Relaxed surfaces of Fe3Te4 (C2/c)

Miller indices refer to the conventional cell with roughly a = 11.7 Å, b = 7.9 Å, c = 6.8 Å, beta = 90.5°. A slab's termination, or an adsorbate's site, needn't be the most stable one. Unless it was free, the lattice is the bulk crystal's, which may come from another functional.

A (201) slab (18 Fe and 24 Te atoms, net moment 1.4 μB), relaxed in r2SCAN with the first 17 atoms held:
42
Lattice="7.9828 0 0 -3.9914 9.0915 0 0 0 27.6606" pbc="T T F"
Fe -1.018 7.483 11.261
Fe 1.081 2.997 11.462
Fe 2.973 7.603 11.664
Te -1.038 4.811 11.8
Te 3.081 4.819 11.867
Te 0.911 7.507 13.325
Te -2.954 7.514 13.392
Fe 1.018 4.722 13.528
Fe 6.902 0.236 13.729
Fe 5.009 4.842 13.931
Te 1.038 2.05 14.067
Te 4.902 2.057 14.134
Te -0.911 4.746 15.592
Te 2.954 4.753 15.659
Fe 6.965 1.961 15.795
Fe 5.072 6.567 15.996
Fe 2.973 2.081 16.198
Te 2.848 1.238 7.324
Te 6.889 1.521 7.57
Te 5.063 4.69 8.264
Te 1.254 4.133 8.912
Fe 4.749 1.075 9.003
Fe 1.051 1.491 9.247
Fe -1.121 3.324 9.449
Fe -0.858 5.838 9.357
Te -3.055 7.467 9.533
Te 1.074 7.599 9.471
Te 3.018 1.142 11.07
Te 6.99 1.163 11.137
Te -0.856 8.355 16.424
Te 3.025 8.397 16.479
Te 0.905 2.048 17.858
Te 4.974 2.23 18.01
Fe 2.865 3.818 18.051
Fe -2.81 8.465 18.422
Fe 2.849 6.968 18.741
Fe -0.674 7.07 18.709
Te 5.035 5.692 18.754
Fe 1.014 8.917 18.945
Te 1.085 5.289 19.432
Te 3.161 8.752 20.425
Te -1.065 8.835 20.537

A (311) slab (24 Fe and 32 Te atoms), relaxed in r2SCAN:
56
Lattice="9.9291 0 0 -1.8472 10.5529 0 0 0 27.9727" pbc="T T F"
Te 1.903 2.546 7.164
Te 1 6.073 7.157
Fe 2.938 4.559 8.425
Te 8.41 2.211 8.644
Fe 0.348 4.024 8.629
Te 1.355 10.189 8.711
Fe 0.893 0.982 9.025
Fe 0.694 7.687 9.318
Te 8.301 9.114 9.42
Te 3.306 6.832 9.572
Te 4.802 3.14 9.799
Fe 7.372 4.074 10.419
Fe 2.382 4.499 10.743
Te -0.1 5.452 10.725
Te 4.783 9.93 10.662
Fe 8.995 0.777 10.923
Fe 4.033 0.585 11.228
Te 1.612 1.922 11.366
Te 6.472 6.341 11.478
Fe 5.639 3.97 12.222
Fe 4.01 7.625 12.202
Te 1.515 8.731 12.169
Te 8.112 2.792 12.607
Fe 7.378 0.301 12.95
Te 3.352 5.172 13.102
Fe 2.541 0.425 13.493
Te 5.013 1.625 13.521
Te 8.032 9.873 13.471
Te -0.095 6.325 14.456
Fe 2.377 7.525 14.485
Te 4.968 8.63 14.506
Te 1.566 2.778 14.876
Fe 7.47 7.649 15.028
Te 6.735 5.158 15.37
Fe 0.909 0.326 15.776
Fe 9.208 3.98 15.755
Te 1.556 9.772 15.806
Te 8.376 1.609 16.5
Te 3.306 6.028 16.612
Fe 0.885 7.366 16.748
Fe 5.853 7.17 17.055
Fe 2.536 3.451 17.235
Te 5.019 2.497 17.254
Te 8.217 8.573 17.315
Fe 7.476 3.877 17.558
Te 0.116 4.811 18.178
Te 1.613 1.118 18.406
Te 4.698 9.389 18.559
Fe 4.225 0.266 18.664
Fe 4.026 6.967 18.952
Fe 4.57 3.927 19.35
Te 6.438 5.739 19.334
Te 1.717 8.316 19.266
Fe 1.979 3.392 19.552
Te 3.917 1.88 20.824
Te 3.015 5.404 20.814

A (310) slab (24 Fe and 32 Te atoms), relaxed in r2SCAN:
56
Lattice="7.145 0 0 -0.1186 13.2915 0 0 0 29.73" pbc="T T F"
Te 4.216 10.899 7.222
Te 0.803 12.339 7.249
Fe 1.862 10.17 8.2
Te 6.459 9.43 8.621
Te 4.286 1.23 8.961
Fe 2.756 12.246 9.075
Fe 5.74 12.21 9.105
Te 2.821 8.156 9.662
Te 6.577 6.31 10.441
Fe 1.896 10.458 10.61
Te 0.675 12.855 10.787
Fe 2.408 1.833 10.869
Fe 5.46 8.621 10.939
Te 3.164 4.353 11.053
Fe 5.405 0.478 11.213
Te 4.308 11.185 11.261
Te 6.892 2.779 11.516
Fe 1.53 7.359 11.903
Te 0.297 9.558 12.543
Fe 5.347 5.257 12.601
Te 3.435 0.78 13.01
Fe 2.009 3.091 13.08
Te 4.045 7.57 13.09
Fe 5.833 1.599 13.624
Te 0.636 5.67 13.789
Te 6.409 12.408 14.428
Te 4.358 3.748 14.542
Fe 1.669 8.201 14.516
Te 2.748 10.678 15.149
Fe 5.438 6.225 15.175
Te 0.697 2.017 15.263
Te 6.47 8.756 15.902
Fe 1.273 12.826 16.067
Te 3.061 6.856 16.602
Fe 5.097 11.334 16.612
Te 3.789 0.354 16.681
Te 6.809 4.868 17.148
Fe 1.759 9.169 17.09
Fe 5.576 7.067 17.788
Te 0.214 11.646 18.175
Te 2.798 3.24 18.429
Fe 1.82 0.655 18.478
Te 3.942 10.072 18.639
Fe 1.647 5.805 18.752
Fe 4.698 12.593 18.822
Te 6.431 1.571 18.904
Fe 5.21 3.967 19.08
Te 0.53 8.115 19.251
Te 4.286 6.27 20.029
Fe 1.366 2.216 20.586
Fe 4.35 2.18 20.616
Te 2.82 13.196 20.731
Te 0.649 4.996 21.07
Fe 5.246 4.255 21.49
Te 6.303 2.087 22.442
Te 2.89 3.528 22.468
